Relaxed structures from a DFT study of an O vacancy holding one H in amorphous In-Ga oxide (In:Ga = 1:5)

They can include metastable forms and reference structures, such as a clean host or a free molecule. Learned potentials proposed many of the starting structures, and made any amorphous part.

A periodic cell (Ga60HIn12O107, charge +1), relaxed in r2SCAN:
180
Lattice="12.9709 0 0 0 12.9709 0 0 0 12.9709" pbc="T T T"
O 8.373 0.341 0.048
O 5.78 1.74 0.097
Ga 0.104 3.244 0.104
O 7.574 8.354 0.068
O 5.861 10.975 0.086
O 9.225 10.747 0.218
Ga 6.515 12.857 0.189
O 12.841 6.211 0.301
O 2.356 7.624 0.329
Ga 11.899 7.802 0.316
Ga 3.98 1.176 0.448
H 7.231 4.935 0.364
O 12.795 9.416 0.357
Ga 4.953 6.027 0.525
Ga 8.983 2.056 0.584
O 12.968 11.927 0.599
O 1.633 4.117 0.719
O 10.227 5.395 0.672
O 2.851 12.766 0.672
Ga 1.154 0.352 0.831
O 7.864 3.504 0.984
O 12.016 3.635 1.541
In 5.655 3.502 1.625
Ga 5.004 10.953 1.716
O 5.423 12.763 1.834
Ga 11.894 5.525 1.869
Ga 0.021 10.52 1.947
O 3.691 2.233 2.019
Ga 9.595 10.737 2.009
O 0.696 1.683 2.094
O 5.195 7.169 2.054
O 11.323 7.483 2.084
In 7.091 8.278 2.126
In 8.99 4.746 2.239
O 9.845 1.927 2.263
Ga 2.037 3.044 2.268
In 2.721 8.206 2.268
O 3.504 10.149 2.478
Ga 11.755 2.167 2.634
O 11.295 10.739 2.695
O 8.299 6.681 2.801
O 8.958 9.192 2.752
O 6.3 10.141 2.801
O 0.906 9.084 2.859
O 0.414 6.063 2.986
O 1.017 11.754 3.049
O 8.695 12.076 2.964
O 6.315 2.313 3.218
O 11.495 0.445 3.379
O 10.709 5.286 3.454
Ga 9.877 7.667 3.482
In 4.866 0.902 3.552
O 3.099 6.726 3.642
Ga 12.786 7.75 3.587
Ga 9.641 0.555 3.728
Ga 4.904 6.401 3.753
Ga 2.549 11.054 3.823
O 1.955 3.843 3.935
Ga 7.269 11.264 3.898
O 8.032 4.439 4.09
Ga 0.116 12.951 4.142
O 12.065 2.847 4.357
Ga 1.634 5.712 4.431
O 3.535 12.481 4.382
O 5.205 4.781 4.531
O 11.33 8.443 4.457
Ga 7.228 2.939 4.643
O 6.268 7.399 4.624
O 1.292 1.217 4.721
O 6.324 12.648 4.696
Ga 7.682 6.122 4.796
In 11.037 10.462 4.775
O 8.69 1.684 4.86
Ga 11.333 4.419 4.915
O 3.925 2.062 5.125
Ga 0.805 2.938 5.232
O 9.189 7.137 5.23
O 0.828 7.274 5.156
O 7.825 10.274 5.341
Ga 3.942 3.834 5.471
O 2.171 10.322 5.494
O 12.468 11.847 5.521
O 9.822 12.32 5.526
O 0.075 4.789 5.676
Ga 2.865 0.653 5.754
O 2.744 5.231 6.002
In 6.635 8.834 6.279
Ga 8.03 1.026 6.443
O 6.675 2.349 6.37
Ga 5.736 12.152 6.378
O 10.406 4.283 6.537
Ga 1.412 8.32 6.496
O 5.188 10.388 6.461
O 7.828 5.486 6.589
O 10.271 9.887 6.612
O 3.249 8.21 6.659
Ga 9.62 6.118 6.82
O 12.948 9.454 6.767
Ga 3.48 10.036 6.865
Ga 8.748 10.992 6.895
Ga 0.844 11.151 6.875
Ga 11.144 12.672 6.85
O 1.73 12.776 6.902
O 11.711 1.48 7.036
O 1.577 2.646 6.95
O 11.37 6.822 6.962
O 4.316 0.082 7.068
In 4.115 6.385 7.14
Ga 12.885 5.831 7.211
O 7.385 12.465 7.236
Ga 11.382 8.624 7.312
O 4.456 3.959 7.352
O 5.834 7.399 7.529
Ga 10.529 2.758 7.601
O 9.014 1.636 7.887
O 7.741 9.78 7.942
Ga 5.854 2.934 7.958
O 0.966 7.181 7.968
In 0.607 1.058 8.116
O 2.173 10.342 8.122
O 12.519 12.024 8.068
O 9.885 11.997 8.22
In 2.33 4.038 8.275
In 7.232 6.189 8.45
O 0.141 4.66 8.61
O 9.215 6.797 8.564
Ga 3.947 0.234 8.883
O 7.079 4.038 8.886
O 3.246 5.821 8.93
O 5.179 1.654 9.173
O 11.219 8.841 9.156
Ga 8.866 0.264 9.351
O 2.313 0.863 9.417
O 10.376 3.18 9.411
Ga 1.972 6.993 9.522
In 11.525 10.913 9.456
Ga 8.532 3.196 9.744
Ga 7.682 10.09 9.712
O 4.011 11.55 9.706
O 12.875 1.747 9.94
Ga 2.431 10.439 10.018
Ga 10.155 7.559 10.067
O 2.679 8.492 10.237
O 7.739 1.619 10.266
O 2.21 3.588 10.305
Ga 12.626 5.175 10.314
O 6.546 6.607 10.366
O 8.312 11.701 10.399
O 0.646 10.793 10.52
O 10.26 0.493 10.627
O 10.944 5.907 10.611
O 8.639 8.734 10.597
O 6.097 9.683 10.585
Ga 1.653 1.835 10.847
Ga 11.26 2.09 10.771
Ga 5.946 1.703 10.939
O 1.078 6.195 10.938
O 5.497 3.625 11.089
O 8.542 4.482 11.087
Ga 6.765 4.964 11.146
Ga 5.008 11.106 11.311
Ga 3.667 3.806 11.442
O 11.038 11.077 11.43
O 5.723 12.867 11.402
Ga 6.496 8.097 11.52
O 12.203 3.862 11.55
O 3.361 10.308 11.841
O 3.33 2.037 11.909
Ga 9.486 12.161 11.854
Ga 10.251 4.648 11.979
O 10.606 8.091 12.043
Ga 3.354 8.483 11.973
Ga 12.749 10.814 12.115
O 10.184 2.68 12.273
O 0.626 1.577 12.431
O 3.519 5.383 12.371
O 4.935 7.674 12.409
Ga 9.127 9.074 12.393
Ga 1.67 5.913 12.783
O 6.752 5.678 12.88

A periodic cell (Ga60HIn12O107, charge +1), relaxed in HSE06:
180
Lattice="12.9709 0 0 0 12.9709 0 0 0 12.9709" pbc="T T T"
O 8.366 0.344 0.046
O 5.768 1.738 0.101
Ga 0.096 3.244 0.105
O 7.571 8.358 0.051
O 5.846 10.996 0.089
O 9.242 10.746 0.212
Ga 6.503 12.87 0.191
O 12.845 6.223 0.314
O 2.372 7.621 0.337
Ga 11.886 7.801 0.326
Ga 3.97 1.193 0.45
H 7.226 4.912 0.355
O 12.763 9.423 0.37
Ga 4.967 6.013 0.526
Ga 8.996 2.053 0.589
O 0.014 11.924 0.604
O 1.617 4.121 0.723
O 10.231 5.386 0.67
O 2.847 12.784 0.672
Ga 1.151 0.363 0.822
O 7.885 3.498 1.008
O 12.014 3.626 1.543
In 5.656 3.497 1.637
Ga 5.008 10.957 1.724
O 5.421 12.762 1.846
Ga 11.894 5.517 1.872
O 3.684 2.239 2.021
O 5.238 7.149 2.046
Ga 0.007 10.529 1.955
Ga 9.592 10.736 2.006
O 0.696 1.687 2.088
O 11.313 7.471 2.091
In 7.102 8.275 2.102
O 9.868 1.878 2.248
In 8.983 4.774 2.235
Ga 2.033 3.049 2.266
In 2.7 8.224 2.267
O 3.508 10.149 2.493
Ga 11.763 2.165 2.647
O 8.958 9.187 2.729
O 11.285 10.754 2.705
O 8.299 6.692 2.801
O 0.893 9.082 2.842
O 6.309 10.129 2.784
O 0.404 6.065 2.997
O 8.695 12.06 2.976
O 1.005 11.744 3.074
O 6.297 2.311 3.228
O 11.504 0.455 3.418
O 10.708 5.254 3.443
Ga 9.878 7.679 3.478
In 4.859 0.901 3.555
O 3.112 6.74 3.61
Ga 12.783 7.751 3.585
Ga 9.645 0.543 3.718
Ga 4.915 6.403 3.741
Ga 2.547 11.061 3.829
O 1.947 3.853 3.928
Ga 7.263 11.248 3.898
O 8.019 4.443 4.079
Ga 0.121 12.951 4.167
O 12.08 2.857 4.363
Ga 1.649 5.727 4.421
O 11.333 8.465 4.44
O 3.522 12.495 4.376
O 5.197 4.779 4.506
Ga 7.237 2.933 4.632
O 6.268 7.384 4.649
O 1.29 1.224 4.732
O 6.298 12.62 4.686
O 8.679 1.661 4.847
Ga 7.69 6.122 4.8
In 11.047 10.472 4.782
Ga 11.346 4.424 4.913
O 3.919 2.066 5.13
O 0.85 7.293 5.137
Ga 0.817 2.952 5.231
O 9.217 7.107 5.211
O 7.805 10.258 5.343
Ga 3.957 3.84 5.469
O 2.174 10.334 5.502
O 12.468 11.843 5.539
O 9.829 12.301 5.534
O 0.079 4.807 5.679
Ga 2.863 0.654 5.755
O 2.767 5.246 5.979
In 6.612 8.836 6.291
Ga 8.027 1.027 6.441
O 6.685 2.358 6.367
Ga 5.732 12.142 6.376
O 10.421 4.282 6.536
Ga 1.405 8.316 6.501
O 5.179 10.383 6.476
O 7.847 5.498 6.591
O 10.269 9.876 6.601
O 3.239 8.217 6.674
Ga 9.632 6.12 6.818
O 12.957 9.457 6.786
Ga 3.47 10.039 6.869
Ga 8.749 10.984 6.883
Ga 0.848 11.157 6.892
Ga 11.141 12.662 6.864
O 1.719 12.79 6.905
O 1.556 2.669 6.961
O 11.375 6.83 6.97
O 4.31 0.065 7.069
O 11.706 1.467 7.053
In 4.102 6.396 7.143
Ga 12.879 5.826 7.222
O 7.386 12.461 7.211
Ga 11.386 8.631 7.316
O 4.452 3.958 7.35
O 5.835 7.375 7.52
Ga 10.528 2.753 7.594
O 9.021 1.624 7.875
O 7.732 9.786 7.938
Ga 5.853 2.938 7.953
O 0.963 7.177 7.966
In 0.603 1.066 8.118
O 2.18 10.358 8.132
O 12.519 12.02 8.082
O 9.888 11.984 8.222
In 2.334 4.035 8.28
In 7.243 6.188 8.443
O 0.148 4.676 8.627
O 9.219 6.799 8.561
Ga 3.937 0.236 8.88
O 7.082 4.04 8.877
O 3.228 5.823 8.912
O 5.175 1.653 9.16
O 11.219 8.848 9.157
Ga 8.877 0.261 9.345
O 2.309 0.878 9.412
O 10.366 3.17 9.401
Ga 1.96 6.988 9.523
In 11.541 10.905 9.465
Ga 8.528 3.192 9.74
Ga 7.686 10.093 9.708
O 3.998 11.564 9.724
O 12.873 1.751 9.941
Ga 2.431 10.433 10.03
Ga 10.155 7.562 10.064
O 7.733 1.615 10.241
O 2.668 8.482 10.242
O 2.231 3.586 10.297
Ga 12.621 5.181 10.327
O 6.569 6.602 10.358
O 8.315 11.703 10.392
O 0.648 10.778 10.539
O 10.247 0.504 10.63
O 10.94 5.91 10.616
O 8.651 8.745 10.588
O 6.107 9.689 10.589
Ga 1.653 1.845 10.842
Ga 11.255 2.092 10.764
Ga 5.947 1.697 10.921
O 1.08 6.189 10.946
O 5.499 3.619 11.078
O 8.541 4.467 11.085
Ga 6.769 4.957 11.135
Ga 5.009 11.111 11.312
Ga 3.674 3.805 11.447
O 11.047 11.107 11.423
O 5.724 12.874 11.402
Ga 6.491 8.093 11.508
O 12.198 3.866 11.553
O 3.373 10.289 11.832
Ga 9.476 12.167 11.849
O 3.318 2.048 11.916
Ga 10.247 4.643 11.979
O 10.6 8.093 12.048
Ga 3.36 8.469 11.968
Ga 12.742 10.814 12.125
O 10.187 2.679 12.27
O 0.626 1.586 12.426
O 3.519 5.369 12.392
O 4.937 7.652 12.39
Ga 9.124 9.078 12.383
Ga 1.67 5.913 12.793
O 6.758 5.654 12.87
